Relaxed surfaces of Sr8Ru15As16 (P-4m2)

Miller indices refer to the conventional cell with roughly a = 8.3 Å, c = 11.5 Å. A slab's termination, or an adsorbate's site, needn't be the most stable one. Unless it was free, the lattice is the bulk crystal's, which may come from another functional.

A (001) slab (16 As, 15 Ru and 8 Sr atoms), relaxed in RPBE with the first 22 atoms held:
39
Lattice="8.4703 0 0 0 8.4703 0 0 0 26.8539" pbc="T T F"
Sr 0 2.125 6.936
Sr 4.235 6.351 6.937
As 2.113 0 8.037
As 6.357 0 8.037
As 2.115 4.235 8.037
As 6.355 4.235 8.037
Ru 4.235 0.016 9.333
Ru 2.132 2.116 9.342
Ru 6.338 2.116 9.342
Ru 4.235 4.219 9.338
Ru 0 4.252 9.343
Ru 2.1 6.353 9.341
Ru 6.37 6.353 9.341
Ru 0 8.454 9.351
As 0 2.117 10.579
As 4.235 2.114 10.56
As 0 6.354 10.579
As 4.235 6.356 10.56
Sr 2.093 0 12.221
Sr 6.377 0 12.221
Sr 2.095 4.235 12.211
Sr 6.376 4.235 12.211
As 4.235 6.347 13.818
As 4.235 2.178 13.865
As 0 1.966 14.028
As 0 6.445 13.994
Ru 0 4.203 15.002
Ru 2.13 2.19 15.101
Ru 6.34 2.19 15.101
Ru 4.235 4.293 15.135
Ru 2.161 6.371 15.103
Ru 6.309 6.371 15.103
Ru 4.235 8.457 15.093
As 2.114 0.045 16.285
As 6.356 0.045 16.285
As 2.106 4.278 16.424
As 6.364 4.278 16.424
Sr 0 6.498 17.401
Sr 4.235 2.12 17.506

A (001) slab with H added as an adsorbate (16 As, 1 H, 15 Ru and 8 Sr atoms), relaxed in RPBE with the first 22 atoms held:
40
Lattice="8.4703 0 0 0 8.4703 0 0 0 26.8539" pbc="T T F"
Sr 0 2.125 6.936
Sr 4.235 6.351 6.937
As 2.113 0 8.037
As 6.357 0 8.037
As 2.115 4.235 8.037
As 6.355 4.235 8.037
Ru 4.235 0.016 9.333
Ru 2.132 2.116 9.342
Ru 6.338 2.116 9.342
Ru 4.235 4.219 9.338
Ru 0 4.252 9.343
Ru 2.1 6.353 9.341
Ru 6.37 6.353 9.341
Ru 0 8.454 9.351
As 0 2.117 10.579
As 4.235 2.114 10.56
As 0 6.354 10.579
As 4.235 6.356 10.56
Sr 2.093 0 12.221
Sr 6.377 0 12.221
Sr 2.095 4.235 12.211
Sr 6.376 4.235 12.211
As 4.201 2.151 13.85
As 4.213 6.353 13.8
As 8.464 6.449 13.989
As 0.019 1.979 14.062
Ru 6.311 2.192 15.033
Ru 8.459 4.234 15.02
Ru 4.192 4.266 15.101
Ru 2.161 6.377 15.099
Ru 6.29 6.36 15.083
Ru 4.227 8.466 15.098
Ru 2.07 2.16 15.285
As 6.377 0.057 16.234
As 6.327 4.263 16.381
As 2.221 8.41 16.447
H 1.025 1.924 16.487
As 2.121 4.33 16.475
Sr 8.433 6.482 17.408
Sr 4.287 2.123 17.536

A (001) slab with H added as an adsorbate (16 As, 1 H, 15 Ru and 8 Sr atoms), relaxed in RPBE with the first 22 atoms held:
40
Lattice="8.4703 0 0 0 8.4703 0 0 0 26.8539" pbc="T T F"
Sr 0 2.125 6.936
Sr 4.235 6.351 6.937
As 2.113 0 8.037
As 6.357 0 8.037
As 2.115 4.235 8.037
As 6.355 4.235 8.037
Ru 4.235 0.016 9.333
Ru 2.132 2.116 9.342
Ru 6.338 2.116 9.342
Ru 4.235 4.219 9.338
Ru 0 4.252 9.343
Ru 2.1 6.353 9.341
Ru 6.37 6.353 9.341
Ru 0 8.454 9.351
As 0 2.117 10.579
As 4.235 2.114 10.56
As 0 6.354 10.579
As 4.235 6.356 10.56
Sr 2.093 0 12.221
Sr 6.377 0 12.221
Sr 2.095 4.235 12.211
Sr 6.376 4.235 12.211
As 4.234 2.193 13.84
As 4.233 6.328 13.847
As -0.001 1.98 13.999
As 0 6.49 14.002
Ru 8.469 4.22 14.949
Ru 4.234 0.026 15.03
Ru 2.142 2.208 15.079
Ru 6.326 2.207 15.079
Ru 2.145 6.364 15.127
Ru 6.323 6.364 15.124
Ru 4.234 4.346 15.284
As 2.119 0.065 16.246
As 6.349 0.063 16.245
As 2.011 4.248 16.459
As 6.456 4.249 16.457
H 4.229 5.33 16.555
Sr -0.001 6.532 17.413
Sr 4.234 2.118 17.51

A (001) slab with H added as an adsorbate (16 As, 1 H, 15 Ru and 8 Sr atoms), relaxed in RPBE with the first 21 atoms held:
40
Lattice="8.4703 0 0 0 8.4703 0 0 0 26.8539" pbc="T T F"
Sr 4.235 2.124 6.879
Sr 0 6.482 6.975
As 2.11 4.264 7.972
As 6.36 4.264 7.972
As 2.1 0.047 8.088
As 6.37 0.047 8.088
Ru 2.128 2.179 9.296
Ru 6.343 2.179 9.296
Ru 4.235 4.269 9.274
Ru 2.157 6.369 9.268
Ru 6.314 6.369 9.268
Ru 4.235 8.451 9.258
Ru 0 4.217 9.388
As 0 2.004 10.395
As 0 6.466 10.395
As 4.235 2.118 10.538
As 4.235 6.353 10.538
Sr 2.093 0 12.133
Sr 6.377 0 12.133
Sr 2.095 4.235 12.143
Sr 6.376 4.235 12.143
As 0.032 2.12 13.831
As 4.242 2.106 13.806
As 4.234 6.313 13.848
As 8.463 6.343 13.81
Ru 6.361 2.1 15.02
Ru 8.463 4.242 15.041
Ru 2.102 6.352 15.036
Ru 0.025 8.458 15.045
Ru 4.247 8.457 15.023
Ru 6.358 6.32 15.063
Ru 2.186 2.134 15.158
Ru 4.213 4.159 15.165
H 3.581 2.765 16.122
As 6.364 8.457 16.332
As 6.376 4.205 16.389
As 2.136 8.442 16.377
As 1.997 4.348 16.451
Sr 8.467 2.092 17.477
Sr 4.257 6.351 17.477

A (001) slab with CH3 added as an adsorbate (16 As, 1 C, 3 H, 15 Ru and 8 Sr atoms), relaxed in RPBE with the first 21 atoms held:
43
Lattice="8.4703 0 0 0 8.4703 0 0 0 26.8539" pbc="T T F"
Sr 4.235 2.124 6.879
Sr 0 6.482 6.975
As 2.11 4.264 7.972
As 6.36 4.264 7.972
As 2.1 0.047 8.088
As 6.37 0.047 8.088
Ru 2.128 2.179 9.296
Ru 6.343 2.179 9.296
Ru 4.235 4.269 9.274
Ru 2.157 6.369 9.268
Ru 6.314 6.369 9.268
Ru 4.235 8.451 9.258
Ru 0 4.217 9.388
As 0 2.004 10.395
As 0 6.466 10.395
As 4.235 2.118 10.538
As 4.235 6.353 10.538
Sr 2.093 0 12.133
Sr 6.377 0 12.133
Sr 2.095 4.235 12.143
Sr 6.376 4.235 12.143
As 4.234 2.111 13.812
As 8.469 2.119 13.789
As 4.234 6.348 13.829
As 8.469 6.334 13.781
Ru 4.234 0.009 15.033
Ru 2.126 2.111 15.021
Ru 6.342 2.111 15.022
Ru 4.234 4.214 15.034
Ru 8.469 4.238 15.027
Ru 2.098 6.345 15.026
Ru 6.37 6.345 15.027
Ru 8.469 8.451 14.999
As 2.117 4.231 16.303
As 6.351 4.231 16.304
As 2.111 8.46 16.29
As 6.357 8.46 16.291
Sr 0.001 2.118 17.495
Sr 4.227 6.342 17.827
C 4.21 6.353 20.42
H 3.22 6.615 20.845
H 4.473 5.369 20.857
H 4.927 7.079 20.856

A (001) slab (16 As, 15 Ru and 8 Sr atoms), relaxed in RPBE with the first 21 atoms held:
39
Lattice="8.4703 0 0 0 8.4703 0 0 0 26.8539" pbc="T T F"
Sr 4.235 2.124 6.879
Sr 0 6.482 6.975
As 2.11 4.264 7.972
As 6.36 4.264 7.972
As 2.1 0.047 8.088
As 6.37 0.047 8.088
Ru 2.128 2.179 9.296
Ru 6.343 2.179 9.296
Ru 4.235 4.269 9.274
Ru 2.157 6.369 9.268
Ru 6.314 6.369 9.268
Ru 4.235 8.451 9.258
Ru 0 4.217 9.388
As 0 2.004 10.395
As 0 6.466 10.395
As 4.235 2.118 10.538
As 4.235 6.353 10.538
Sr 2.093 0 12.133
Sr 6.377 0 12.133
Sr 2.095 4.235 12.143
Sr 6.376 4.235 12.143
As 0 2.124 13.831
As 4.235 2.117 13.843
As 0 6.34 13.819
As 4.235 6.351 13.856
Ru 0 8.448 15.037
Ru 4.235 0.015 15.07
Ru 2.135 2.116 15.058
Ru 6.335 2.116 15.058
Ru 4.235 4.217 15.073
Ru 0 4.252 15.064
Ru 2.098 6.35 15.066
Ru 6.373 6.35 15.066
As 2.108 0 16.359
As 6.362 0 16.359
As 2.113 4.23 16.371
As 6.357 4.231 16.371
Sr 8.468 2.116 17.469
Sr 4.235 6.352 17.47
